Relaxed surfaces of CsScMgSe3 (Cmcm)

Miller indices refer to the conventional cell with roughly a = 4.1 Å, b = 15.9 Å, c = 10.7 Å. A slab's termination, or an adsorbate's site, needn't be the most stable one. Unless it was free, the lattice is the bulk crystal's, which may come from another functional.

A (010) slab (4 Cs, 4 Mg, 4 Sc and 12 Se atoms), relaxed in r2SCAN+rVV10:
24
Lattice="4.0813 0 0 0 10.6953 0 0 0 31.9492" pbc="T T F"
Cs 0 2.674 8.564
Se 0 5.699 10.223
Se 0 10.344 10.223
Mg 0 8.021 11.125
Se 2.041 2.674 11.262
Sc 2.041 5.367 12.043
Sc 2.041 10.675 12.043
Se 2.041 8.021 12.717
Mg 0 2.674 12.765
Se 0 0.447 13.872
Se 0 4.901 13.872
Cs 0 8.021 15.735
Cs 2.041 2.674 16.215
Se 2.041 5.794 18.078
Se 2.041 10.249 18.078
Se 0 2.674 19.232
Mg 2.041 8.021 19.184
Sc 0 0.02 19.906
Sc 0 5.328 19.906
Se 0 8.021 20.687
Mg 2.041 2.674 20.824
Se 2.041 0.352 21.727
Se 2.041 4.996 21.727
Cs 2.041 8.021 23.386

A (010) slab (4 Cs, 4 Mg, 4 Sc and 12 Se atoms), relaxed in r2SCAN+rVV10:
24
Lattice="4.0813 0 0 0 10.6953 0 0 0 32.5059" pbc="T T F"
Cs 0 8.021 8.597
Se 2.041 5.882 10.491
Se 2.041 10.161 10.491
Se 0 2.674 11.329
Mg 2.041 8.021 11.832
Sc 0 0.045 12.278
Sc 0 5.302 12.278
Mg 2.041 2.674 12.799
Se 0 8.021 13.256
Se 2.041 0.486 14.053
Se 2.041 4.861 14.053
Cs 2.041 8.021 16.187
Cs 0 2.674 16.318
Se 0 5.834 18.453
Se 0 10.209 18.453
Se 2.041 2.674 19.25
Mg 0 8.021 19.707
Sc 2.041 5.393 20.227
Sc 2.041 10.65 20.227
Mg 0 2.674 20.674
Se 2.041 8.021 21.177
Se 0 0.534 22.015
Se 0 4.814 22.015
Cs 2.041 2.674 23.909

A (130) slab (8 Cs, 8 Mg, 8 Sc and 24 Se atoms), relaxed in r2SCAN+rVV10 with the first 22 atoms held:
48
Lattice="10.0132 0 0 0 10.6953 0 0 0 28.5428" pbc="T T F"
Cs 8.268 8.021 11.934
Se 5.201 5.818 12.143
Se 1.839 8.021 12.125
Se 5.201 10.225 12.143
Sc 2.528 0 12.657
Sc 2.528 5.348 12.657
Se 9.867 0.47 13.17
Se 3.216 2.674 13.188
Se 9.867 4.878 13.17
Cs 6.8 2.674 13.379
Mg 0.791 2.674 13.893
Mg 1.769 8.021 14.649
Cs 5.773 8.021 15.164
Se 2.706 5.818 15.373
Se 9.357 8.021 15.355
Se 2.706 10.225 15.373
Sc 0.032 0 15.886
Sc 0.032 5.348 15.886
Se 7.372 0.47 16.399
Se 0.721 2.674 16.418
Se 7.372 4.878 16.399
Cs 4.305 2.674 16.609
Mg 6.707 8.021 8.322
Cs 0.733 8.021 8.652
Se 7.549 5.794 8.818
Se 4.267 8.021 8.763
Se 7.549 10.249 8.818
Sc 5.1 0.062 9.623
Sc 5.1 5.286 9.623
Se 5.602 2.674 9.653
Cs 9.264 2.674 9.769
Se 2.38 0.414 9.95
Se 2.38 4.934 9.95
Mg 3.25 2.674 10.597
Mg 4.22 8.021 11.305
Mg 8.353 2.674 17.238
Mg 9.323 8.021 17.946
Se 0.18 5.761 18.593
Se 0.18 10.282 18.593
Cs 3.309 8.021 18.774
Sc 7.473 5.41 18.92
Se 6.971 8.021 18.89
Sc 7.473 10.633 18.92
Se 5.025 0.447 19.724
Se 5.025 4.901 19.724
Se 8.306 2.674 19.78
Cs 1.827 2.674 19.89
Mg 5.866 2.674 20.221

A (110) slab (6 Cs, 6 Mg, 6 Sc and 18 Se atoms), relaxed in r2SCAN+rVV10:
36
Lattice="8.1823 0 0 0 10.6953 0 0 0 27.9286" pbc="T T F"
Mg 0.353 8.021 8.371
Se 1.173 5.733 8.549
Se 1.173 10.31 8.549
Cs 3.047 2.674 8.678
Se 6.451 8.021 9.777
Se 7.863 2.674 10.004
Sc 7.474 0.021 10.271
Sc 7.474 5.327 10.271
Cs 3.101 8.021 10.913
Se 5.016 0.425 11.487
Se 5.016 4.923 11.487
Mg 6.074 2.674 11.768
Mg 7.275 8.021 12.173
Se 0.325 5.856 12.617
Se 0.325 10.187 12.617
Cs 2.155 2.674 12.776
Se 5.32 8.021 13.772
Sc 6.147 0 13.964
Sc 6.147 5.348 13.964
Se 6.973 2.674 14.156
Cs 1.956 8.021 15.152
Se 3.786 0.509 15.312
Se 3.786 4.839 15.312
Mg 5.018 2.674 15.755
Mg 6.219 8.021 16.16
Se 7.277 5.772 16.442
Se 7.277 10.271 16.442
Cs 1.01 2.674 17.015
Sc 4.819 5.368 17.658
Sc 4.819 10.675 17.658
Se 4.43 8.021 17.924
Se 5.843 2.674 18.152
Cs 1.064 8.021 19.25
Se 2.938 0.385 19.38
Se 2.938 4.962 19.38
Mg 3.758 2.674 19.558

A (001) slab (4 Cs, 4 Mg, 4 Sc and 12 Se atoms), relaxed in r2SCAN+rVV10:
24
Lattice="4.0813 0 0 0 15.8476 0 0 0 27.0753" pbc="T T F"
Se 2.041 8.842 8.03
Mg 0 7.493 8.226
Cs 0 11.828 8.612
Se 2.041 14.139 10.226
Se 0 6.194 10.298
Sc 2.041 7.948 10.801
Sc 0 15.65 11.032
Se 2.041 1.671 11.302
Se 0 9.743 11.371
Cs 0 4.034 13.357
Se 2.041 6.974 13.448
Mg 2.041 0.568 13.541
Mg 0 8.491 13.534
Se 0 14.898 13.627
Cs 2.041 11.958 13.718
Se 2.041 1.819 15.704
Se 0 9.595 15.774
Sc 2.041 7.726 16.043
Sc 0 0.024 16.274
Se 0 6.215 16.85
Se 2.041 14.117 16.777
Cs 2.041 3.904 18.463
Mg 2.041 15.416 18.849
Se 0 0.919 19.046

A (010) slab (6 Cs, 6 Mg, 6 Sc and 18 Se atoms), relaxed in r2SCAN+rVV10 with the first 14 atoms held:
36
Lattice="4.0813 0 0 0 10.6953 0 0 0 39.873" pbc="T T F"
Cs 0 8.021 15.835
Cs 2.041 2.674 16.114
Se 2.041 5.818 18.135
Se 2.041 10.225 18.135
Se 0 2.674 19.067
Mg 2.041 8.021 19.318
Sc 0 0 19.937
Sc 0 5.348 19.937
Mg 2.041 2.674 20.555
Se 0 8.021 20.806
Se 2.041 0.47 21.738
Se 2.041 4.878 21.738
Cs 2.041 8.021 23.759
Cs 0 2.674 24.038
Cs 0 2.674 8.576
Se 0 5.708 10.234
Se 0 10.335 10.234
Mg 0 8.021 11.159
Se 2.041 2.674 11.264
Sc 2.041 5.374 12.054
Sc 2.041 10.669 12.054
Mg 0 2.674 12.754
Se 2.041 8.021 12.754
Se 0 0.446 13.875
Se 0 4.901 13.875
Se 0 5.794 25.998
Se 0 10.249 25.998
Se 2.041 2.674 27.119
Mg 0 8.021 27.119
Sc 2.041 0.026 27.819
Sc 2.041 5.321 27.819
Se 2.041 8.021 28.609
Mg 0 2.674 28.714
Se 0 0.361 29.639
Se 0 4.987 29.639
Cs 0 8.021 31.297
